Relaxed structures: Pnma Ca2SiO4(010) on R-3m RbLuSe2(10-14)

2 cells of Ca2SiO4(010) on 3 of RbLuSe2(10-14), with [001] along [3-2-1-1]; the film is strained by +0.8% and −0.6% in the plane and +0.0% along its normal. The learned potential PET-MAD placed the film on the substrate, for up to three pairs of terminations. DFT then relaxed up to 6 Å on each side of the interface, with the rest of the substrate held and the rest of the film rigid, and the same atoms of each slab alone.

The interface (48 Ca, 18 Lu, 96 O, 18 Rb, 36 Se and 24 Si atoms), relaxed in r2SCAN+rVV10:
240
Lattice="4.111 9.2073 0 -12.3329 0 0 0 0 51.2" pbc="T T F"
Se -8.219 2.718 6.901
Se -4.108 2.718 6.901
Se 0.003 2.718 6.901
Rb -6.159 9.156 6.882
Rb -2.048 9.156 6.882
Rb 2.063 9.156 6.882
Lu -10.277 4.482 7.42
Lu -6.166 4.482 7.42
Lu -2.055 4.482 7.42
Se -8.22 6.46 7.372
Se -4.109 6.46 7.372
Se 0.002 6.46 7.372
Se -10.276 4.546 10.111
Se -6.165 4.546 10.111
Se -2.054 4.546 10.111
Rb -8.22 1.831 10.17
Rb -4.109 1.831 10.17
Rb 0.002 1.831 10.17
Lu -8.223 6.516 10.196
Lu -4.112 6.516 10.196
Lu -0.001 6.516 10.196
Se -6.167 8.411 10.412
Se -2.056 8.411 10.412
Se 2.055 8.411 10.412
Se -8.222 6.386 13.041
Se -4.111 6.386 13.041
Se 0 6.386 13.041
Rb -10.277 3.701 13.272
Rb -6.166 3.701 13.272
Rb -2.055 3.701 13.272
Lu -6.166 8.305 13.272
Lu -2.055 8.305 13.272
Lu 2.055 8.305 13.272
Se -8.222 1.016 13.503
Se -4.111 1.016 13.503
Se 0 1.016 13.503
Se -6.166 8.222 16.092
Se -2.055 8.222 16.092
Se 2.055 8.222 16.092
Lu -8.222 0.933 16.323
Lu -4.111 0.933 16.323
Lu 0 0.933 16.323
Rb -8.222 5.536 16.323
Rb -4.111 5.536 16.323
Rb 0 5.536 16.323
Se -10.277 2.851 16.553
Se -6.166 2.851 16.553
Se -2.055 2.851 16.553
Se 0.045 0.845 19.116
Se -8.226 0.833 19.199
Se -4.15 0.815 19.151
Rb 2.1 7.398 19.17
Lu -10.198 2.744 19.315
Se -0.044 4.656 19.316
Lu -2.107 2.674 19.356
Lu -6.194 2.805 19.487
Rb -6.093 7.279 19.537
Rb -2.139 7.361 19.485
Se -8.228 4.692 19.673
Se -4.07 4.587 19.802
Lu -0.001 4.771 21.886
Se -1.834 2.54 22.231
Se -10.339 2.818 22.182
Se 1.987 6.643 22.247
Se -6.337 2.684 22.32
Rb -7.905 8.985 22.261
Rb -4.445 0.112 22.403
Lu -8.285 4.692 22.727
Lu -4.067 4.329 22.877
Se -1.932 6.233 22.985
Se -6.103 6.33 23.116
Rb -4.085 9.016 23.108
Ca 0.241 2.545 24.379
Ca 1.427 7.684 24.719
O -3.743 3.632 24.816
O -8.929 4.883 24.764
O -11.191 0.551 24.88
O -0.647 8.442 25.253
O -3.482 9.072 25.826
O -0.999 1.563 25.996
Si -9.986 4.796 26.022
O 1.147 5.936 25.952
Ca -7.293 6.174 26.039
O 3.397 8.101 26.003
Si 0.089 0.311 26.11
O -10.703 3.327 26.058
Si -4.206 4.457 26.171
O -5.812 4.619 26.22
Ca -1.232 6.199 26.21
Si -1.872 9.068 26.221
Ca -9.374 1.338 26.282
Ca -3.347 1.645 26.282
O -3.408 5.843 26.269
O -5.521 1.36 26.485
O -9.122 5.229 27.349
O -11.343 0.616 27.449
O -3.833 3.47 27.456
O -1.823 8.023 27.514
Ca -4.08 7.478 27.584
Ca 0.031 2.804 27.749
Ca -6.236 2.992 27.689
Ca 2.146 7.301 27.802
O -3.012 0.263 28.117
O -8.458 2.201 28.146
O -0.97 4.912 28.12
O -6.408 6.868 28.126
Si -2.102 0.606 29.437
Si -7.986 1.305 29.447
O -6.346 1.318 29.445
O -1.41 2.078 29.419
O 1.066 4.003 29.435
Ca -2.88 4.132 29.434
Si -0.053 5.225 29.444
Si -5.949 5.947 29.413
O -4.298 5.936 29.388
O 0.65 6.688 29.434
Ca -0.812 8.734 29.449
O -4.522 9.024 29.403
Ca -8.979 4.151 29.48
O -6.599 4.459 29.469
O 3.12 8.582 29.452
Ca -6.929 8.751 29.5
O -3.062 0.344 30.753
O -8.402 2.216 30.751
O -1.006 4.947 30.753
O -6.347 6.819 30.751
Ca -6.119 2.843 31.12
Ca 0.05 2.841 31.12
Ca -4.063 7.447 31.12
Ca 2.105 7.444 31.12
O -11.224 0.732 31.49
O -3.83 3.466 31.489
O -9.169 5.335 31.49
O -1.775 8.07 31.489
Si 0.175 0.42 32.807
O -5.684 1.261 32.804
Ca -3.249 1.508 32.805
Ca -9.376 1.581 32.807
O -0.965 1.62 32.805
O 1.551 3.55 32.806
O -5.894 4.383 32.805
Si -4.241 4.361 32.806
Si 2.23 5.024 32.807
O -3.629 5.865 32.804
Ca -1.194 6.112 32.805
Ca -7.32 6.185 32.807
O 1.09 6.224 32.805
O 3.607 8.153 32.806
O -3.838 8.987 32.805
Si -2.186 8.965 32.806
O -11.229 0.735 34.127
O -3.831 3.468 34.123
O -9.174 5.339 34.127
O -1.776 8.072 34.123
Ca -6.117 2.843 34.492
Ca 0.046 2.842 34.491
Ca -4.061 7.447 34.492
Ca 2.102 7.445 34.491
O -3.065 0.347 34.859
O -8.4 2.217 34.86
O -1.009 4.951 34.859
O -6.345 6.821 34.86
Si -2.131 0.656 36.177
Si -7.99 1.323 36.178
O -6.338 1.3 36.178
O -1.451 2.129 36.179
Ca -2.857 4.099 36.179
O 1.063 4.058 36.176
Ca -8.985 4.176 36.179
O -6.55 4.424 36.178
Si -0.075 5.26 36.177
Si -5.934 5.926 36.178
O -4.282 5.904 36.178
O 0.605 6.733 36.179
Ca -0.802 8.703 36.179
O 3.119 8.661 36.176
Ca -6.93 8.78 36.179
O -4.495 9.028 36.178
O -3.062 0.344 37.496
O -8.402 2.216 37.495
O -1.006 4.947 37.496
O -6.347 6.819 37.495
Ca -6.119 2.843 37.864
Ca 0.05 2.841 37.864
Ca -4.063 7.447 37.864
Ca 2.105 7.444 37.864
O -11.224 0.732 38.234
O -3.83 3.466 38.233
O -9.169 5.335 38.234
O -1.775 8.07 38.233
Ca -3.179 1.521 39.535
Ca -9.416 1.596 39.515
O -5.938 4.415 39.505
Si -4.282 4.365 39.52
Ca -1.123 6.125 39.535
Ca -7.36 6.2 39.515
O -3.883 9.018 39.505
Si -2.227 8.969 39.52
Si 0.187 0.433 39.575
O -5.708 1.255 39.555
O -0.887 1.675 39.6
O 1.563 3.561 39.559
Si 2.242 5.036 39.575
O -3.652 5.859 39.555
O 1.169 6.278 39.6
O 3.618 8.164 39.559
O -3.956 3.414 40.81
O -1.901 8.018 40.81
O -11.164 0.637 40.889
O -9.109 5.241 40.889
Ca -6.235 2.858 41.148
Ca -4.179 7.462 41.148
Ca 0.205 2.881 41.419
Ca 2.261 7.485 41.419
O -2.954 0.326 41.459
O -0.898 4.929 41.459
O -8.534 2.13 41.695
O -6.478 6.734 41.695
Ca -2.693 4.136 42.529
Ca -0.638 8.739 42.529
O -6.34 1.125 42.718
O -1.493 2.309 42.677
O -4.285 5.729 42.718
O 0.562 6.913 42.677
Si -2.24 0.903 42.872
Ca -9.103 4.037 42.923
Si -0.184 5.506 42.872
Ca -7.048 8.64 42.923
Si -7.975 1.219 42.954
O -6.511 4.298 43.041
Si -5.92 5.823 42.954
O -4.456 8.901 43.041
O 0.964 4.349 43.156
O 3.019 8.953 43.156
O -3.604 1.199 43.814
O -1.548 5.802 43.814
O -8.08 2.138 44.286
Ca -5.723 2.446 44.306
O -6.024 6.742 44.286
Ca -3.667 7.05 44.306

The strained slab of Pnma Ca2SiO4(010) alone (48 Ca, 96 O and 24 Si atoms), relaxed in r2SCAN+rVV10:
168
Lattice="4.111 9.2073 0 -12.3329 0 0 0 0 33.6" pbc="T T F"
O -11.496 0.894 7.005
Ca -0.498 2.847 6.977
O -9.439 5.497 7.006
Ca 1.561 7.45 6.976
O -2.851 3.6 7.483
O -0.795 8.206 7.484
O -5.61 4.498 8.136
O -3.556 9.1 8.136
O 1.392 3.505 8.248
O 3.447 8.108 8.248
Si 0.083 0.357 8.338
Si 2.139 4.96 8.338
Ca -9.397 1.391 8.374
Si -3.98 4.417 8.426
Ca -7.341 5.994 8.374
Si -1.925 9.021 8.426
O -5.495 1.311 8.624
O -1.073 1.519 8.571
O -3.437 5.913 8.626
O 0.984 6.123 8.57
Ca -3.333 1.631 8.751
Ca -1.275 6.238 8.753
O -11.199 0.544 9.596
O -9.143 5.147 9.597
O -3.938 3.498 9.838
O -1.883 8.104 9.838
Ca -6.199 2.964 9.873
Ca -4.143 7.567 9.872
Ca 0.136 2.752 10.139
Ca 2.192 7.356 10.139
O -8.504 2.183 10.404
O -6.448 6.787 10.404
O -3.017 0.219 10.479
O -0.961 4.823 10.479
Si -7.999 1.316 11.72
O -6.355 1.349 11.695
O -1.399 2.07 11.74
O -6.585 4.426 11.734
Si -5.943 5.92 11.72
O -4.3 5.952 11.695
O 0.656 6.673 11.74
O -4.529 9.029 11.734
Si -2.089 0.602 11.773
O 1.104 3.999 11.785
Ca -8.953 4.135 11.786
Ca -2.889 4.136 11.756
Si -0.034 5.205 11.773
O 3.159 8.602 11.785
Ca -6.898 8.739 11.785
Ca -0.834 8.74 11.756
O -3.06 0.329 13.061
O -8.401 2.201 13.059
O -1.005 4.933 13.061
O -6.346 6.805 13.059
Ca -6.117 2.829 13.429
Ca 0.051 2.826 13.428
Ca -4.062 7.433 13.429
Ca 2.107 7.43 13.428
O -11.223 0.718 13.798
O -3.829 3.452 13.797
O -9.167 5.321 13.798
O -1.773 8.056 13.797
Si 0.176 0.406 15.116
O -5.683 1.247 15.113
Ca -3.248 1.494 15.113
Ca -9.374 1.567 15.115
O -0.964 1.606 15.114
O 1.553 3.535 15.114
Si -4.24 4.347 15.114
O -5.893 4.369 15.114
Si 2.232 5.009 15.116
O -3.628 5.851 15.113
Ca -1.193 6.097 15.113
Ca -7.319 6.171 15.115
O 1.091 6.21 15.114
O 3.608 8.139 15.114
O -3.837 8.973 15.114
Si -2.184 8.951 15.114
O -11.228 0.721 16.436
O -3.83 3.454 16.432
O -9.172 5.324 16.436
O -1.775 8.058 16.432
Ca -6.115 2.829 16.8
Ca 0.048 2.827 16.8
Ca -4.06 7.433 16.8
Ca 2.103 7.431 16.8
O -3.063 0.333 17.167
O -8.399 2.203 17.169
O -1.008 4.936 17.167
O -6.344 6.806 17.169
Si -2.13 0.642 18.485
Si -7.989 1.308 18.486
O -6.336 1.286 18.487
O -1.45 2.115 18.487
O 1.064 4.043 18.484
Ca -2.856 4.085 18.487
Ca -8.984 4.162 18.488
O -6.549 4.41 18.486
Si -0.074 5.246 18.485
Si -5.933 5.912 18.486
O -4.281 5.89 18.487
O 0.606 6.719 18.487
O 3.12 8.647 18.484
Ca -0.8 8.688 18.487
Ca -6.928 8.765 18.488
O -4.494 9.014 18.486
O -3.06 0.329 19.805
O -8.401 2.201 19.803
O -1.005 4.933 19.805
O -6.346 6.805 19.803
Ca -6.117 2.829 20.172
Ca 0.051 2.826 20.172
Ca -4.062 7.433 20.172
Ca 2.107 7.43 20.172
O -11.223 0.718 20.542
O -3.829 3.452 20.541
O -9.167 5.321 20.542
O -1.773 8.056 20.541
Ca -3.178 1.507 21.843
Ca -9.415 1.582 21.823
O -5.937 4.401 21.814
Si -4.281 4.351 21.828
Ca -1.122 6.11 21.843
Ca -7.359 6.185 21.823
O -3.881 9.004 21.814
Si -2.225 8.954 21.828
Si 0.188 0.418 21.883
O -5.706 1.241 21.864
O -0.885 1.66 21.909
O 1.564 3.546 21.867
Si 2.243 5.022 21.883
O -3.651 5.844 21.864
O 1.17 6.264 21.909
O 3.62 8.15 21.867
O -3.955 3.4 23.119
O -1.899 8.004 23.119
O -11.163 0.623 23.197
O -9.107 5.227 23.197
Ca -6.234 2.844 23.456
Ca -4.178 7.448 23.456
Ca 0.206 2.867 23.728
Ca 2.262 7.471 23.728
O -2.952 0.311 23.767
O -0.897 4.915 23.767
O -8.532 2.115 24.003
O -6.477 6.719 24.003
Ca -2.692 4.122 24.838
Ca -0.637 8.725 24.838
O -6.339 1.111 25.027
O -1.492 2.295 24.985
O -4.284 5.715 25.027
O 0.563 6.899 24.985
Si -2.239 0.888 25.181
Ca -9.102 4.023 25.231
Si -0.183 5.492 25.181
Ca -7.046 8.626 25.231
Si -7.974 1.205 25.262
O -6.51 4.283 25.35
Si -5.918 5.808 25.262
O -4.455 8.887 25.35
O 0.965 4.335 25.465
O 3.02 8.939 25.465
O -3.602 1.184 26.123
O -1.547 5.788 26.123
O -8.079 2.124 26.594
Ca -5.721 2.432 26.614
O -6.023 6.727 26.594
Ca -3.666 7.036 26.614
